Relaxed structures: P42/mnm TiO2(100) on P42/ncm AuI(001)

4 cells of TiO2(100) on 3 of AuI(001), with [001] along [110]; the film is strained by +2.3% and −1.1% in the plane and −0.3% along its normal. The learned potential PET-MAD placed the film on the substrate, for up to three pairs of terminations. DFT then relaxed up to 6 Å on each side of the interface, with the rest of the substrate held and the rest of the film rigid, and the same atoms of each slab alone.

The interface (18 Au, 18 I, 64 O and 32 Ti atoms), relaxed in r2SCAN+rVV10:
132
Lattice="4.2777 4.2777 0 -8.5554 4.2777 0 0 0 53.76" pbc="T T F"
I -4.277 2.143 7.331
I 0 2.143 7.331
I -4.277 6.42 7.331
Au 1.066 1.072 9.495
Au -5.343 3.21 9.497
Au -1.066 3.21 9.497
Au -3.211 5.349 9.495
Au 1.066 5.349 9.495
Au -5.343 7.488 9.497
I -6.416 4.278 11.656
I -2.139 4.278 11.656
I 2.139 4.278 11.656
I -4.278 2.139 14.364
I 0 2.139 14.364
I -4.278 6.417 14.364
Au -1.069 1.069 16.51
Au -3.208 3.208 16.51
Au 1.069 3.208 16.51
Au -5.347 5.347 16.51
Au -1.069 5.347 16.51
Au -3.208 7.486 16.51
I -6.416 4.278 18.656
I -2.139 4.278 18.656
I 2.139 4.278 18.656
I 0.024 2.113 21.351
I 0.029 6.384 21.382
I -4.328 6.463 21.361
Au -5.341 3.198 23.502
Au -1.069 3.203 23.47
Au -7.48 5.337 23.517
Au -3.219 5.353 23.454
Au 3.19 3.222 23.55
Au 1.084 5.327 23.553
I -2.154 4.287 25.59
I -6.398 4.255 25.655
I 2.135 4.276 25.729
O -1.905 4.04 28.619
O -7.278 5.135 28.621
O 0.243 6.17 28.592
O -5.106 7.241 28.593
Ti -2.613 2.6 29.542
Ti -0.466 4.747 29.542
Ti -5.824 5.819 29.539
Ti -3.685 7.958 29.539
O -0.7 2.836 30.338
O -6.05 3.908 30.324
O 1.436 4.978 30.34
O -3.913 6.049 30.339
O -0.242 0.231 30.923
O 1.904 2.377 30.923
O -3.45 3.441 30.918
O -1.306 5.585 30.918
Ti 0.101 2.025 31.785
Ti -5.249 3.098 31.784
Ti 2.239 4.163 31.793
Ti -3.108 5.234 31.782
O -1.537 1.533 32.673
O 0.6 3.671 32.673
O -4.748 4.742 32.668
O -2.608 6.881 32.668
O -2.07 4.204 33.178
O -7.417 5.271 33.179
O 0.068 6.344 33.177
O -5.28 7.412 33.181
Ti -2.618 2.456 34.08
Ti -0.479 4.595 34.08
Ti -5.826 5.665 34.08
Ti -3.687 7.803 34.08
O -0.847 2.994 34.994
O -6.194 4.063 34.994
O 1.292 5.133 34.994
O -4.055 6.202 34.994
O -0.313 0.324 35.456
O 1.825 2.463 35.456
O -3.522 3.532 35.456
O -1.383 5.671 35.456
Ti 0.06 1.927 36.367
Ti -5.287 2.996 36.367
Ti 2.199 4.065 36.367
Ti -3.148 5.135 36.367
O -1.549 1.554 37.281
O 0.589 3.693 37.281
O -4.758 4.762 37.281
O -2.619 6.901 37.281
O -2.084 4.226 37.743
O -7.431 5.295 37.743
O 0.055 6.365 37.743
O -5.292 7.434 37.743
Ti -2.618 2.456 38.654
Ti -0.479 4.595 38.654
Ti -5.826 5.665 38.654
Ti -3.687 7.803 38.654
O -0.847 2.994 39.568
O -6.194 4.063 39.568
O 1.292 5.133 39.568
O -4.055 6.202 39.568
O -0.313 0.324 40.03
O 1.825 2.463 40.03
O -3.522 3.532 40.03
O -1.383 5.671 40.03
Ti 0.06 1.927 40.941
Ti -5.287 2.996 40.941
Ti 2.199 4.065 40.941
Ti -3.148 5.135 40.941
O -1.517 1.531 41.85
O 0.621 3.67 41.85
O -4.726 4.74 41.85
O -2.587 6.878 41.85
O -2.062 4.207 42.35
O -7.409 5.277 42.35
O 0.077 6.346 42.35
O -5.27 7.415 42.35
Ti -2.589 2.557 43.238
Ti -0.45 4.696 43.238
Ti -5.797 5.765 43.238
Ti -3.658 7.904 43.238
O -0.77 2.921 44.115
O -6.117 3.991 44.115
O 1.369 5.06 44.115
O -3.978 6.13 44.115
O -0.156 0.171 44.69
O 1.983 2.31 44.69
O -3.364 3.38 44.69
O -1.225 5.518 44.69
Ti 0.066 2.085 45.488
Ti -5.281 3.155 45.488
Ti 2.205 4.224 45.488
Ti -3.142 5.294 45.488
O -1.354 1.368 46.43
O 0.785 3.507 46.43
O -4.562 4.577 46.43
O -2.423 6.715 46.43

The strained slab of P42/mnm TiO2(100) alone (64 O and 32 Ti atoms), relaxed in r2SCAN+rVV10:
96
Lattice="4.2777 4.2777 0 -8.5554 4.2777 0 0 0 32" pbc="T T F"
O -1.907 4.041 7.085
O -7.254 5.111 7.085
O 0.232 6.18 7.085
O -5.115 7.25 7.085
Ti -2.623 2.619 8.025
Ti -0.485 4.758 8.025
Ti -5.832 5.827 8.025
Ti -3.693 7.965 8.025
O -0.717 2.851 8.83
O -6.064 3.921 8.83
O 1.422 4.99 8.83
O -3.925 6.06 8.831
O -0.253 0.246 9.405
O 1.885 2.385 9.405
O -3.461 3.454 9.405
O -1.323 5.593 9.405
Ti 0.087 2.034 10.274
Ti -5.26 3.104 10.274
Ti 2.226 4.173 10.274
Ti -3.121 5.242 10.274
O -1.549 1.538 11.164
O 0.59 3.677 11.164
O -4.757 4.747 11.164
O -2.618 6.886 11.164
O -2.081 4.208 11.667
O -7.428 5.278 11.667
O 0.058 6.347 11.667
O -5.289 7.417 11.666
Ti -2.629 2.462 12.569
Ti -0.49 4.601 12.569
Ti -5.838 5.671 12.569
Ti -3.699 7.809 12.569
O -0.858 3 13.482
O -6.205 4.069 13.482
O 1.28 5.139 13.482
O -4.067 6.208 13.482
O -0.325 0.33 13.944
O 1.814 2.469 13.944
O -3.533 3.538 13.944
O -1.395 5.677 13.944
Ti 0.049 1.932 14.856
Ti -5.298 3.002 14.856
Ti 2.187 4.071 14.856
Ti -3.16 5.141 14.856
O -1.561 1.56 15.77
O 0.578 3.699 15.77
O -4.769 4.768 15.77
O -2.63 6.907 15.77
O -2.095 4.232 16.231
O -7.442 5.301 16.231
O 0.044 6.371 16.231
O -5.303 7.44 16.231
Ti -2.629 2.462 17.143
Ti -0.49 4.601 17.143
Ti -5.838 5.671 17.143
Ti -3.699 7.809 17.143
O -0.858 3 18.056
O -6.205 4.069 18.056
O 1.28 5.139 18.056
O -4.067 6.208 18.056
O -0.325 0.33 18.518
O 1.814 2.469 18.518
O -3.533 3.538 18.518
O -1.395 5.677 18.518
Ti 0.049 1.932 19.43
Ti -5.298 3.002 19.43
Ti 2.187 4.071 19.43
Ti -3.16 5.141 19.43
O -1.529 1.537 20.339
O 0.61 3.676 20.339
O -4.737 4.746 20.339
O -2.598 6.884 20.339
O -2.074 4.213 20.839
O -7.421 5.282 20.839
O 0.065 6.352 20.839
O -5.282 7.421 20.839
Ti -2.601 2.563 21.727
Ti -0.462 4.702 21.727
Ti -5.809 5.771 21.727
Ti -3.67 7.91 21.727
O -0.781 2.927 22.604
O -6.129 3.997 22.604
O 1.357 5.066 22.604
O -3.99 6.135 22.604
O -0.167 0.177 23.179
O 1.972 2.316 23.179
O -3.376 3.385 23.179
O -1.237 5.524 23.179
Ti 0.055 2.091 23.976
Ti -5.292 3.161 23.976
Ti 2.194 4.23 23.976
Ti -3.153 5.3 23.976
O -1.365 1.374 24.919
O 0.773 3.513 24.919
O -4.574 4.582 24.919
O -2.435 6.721 24.919
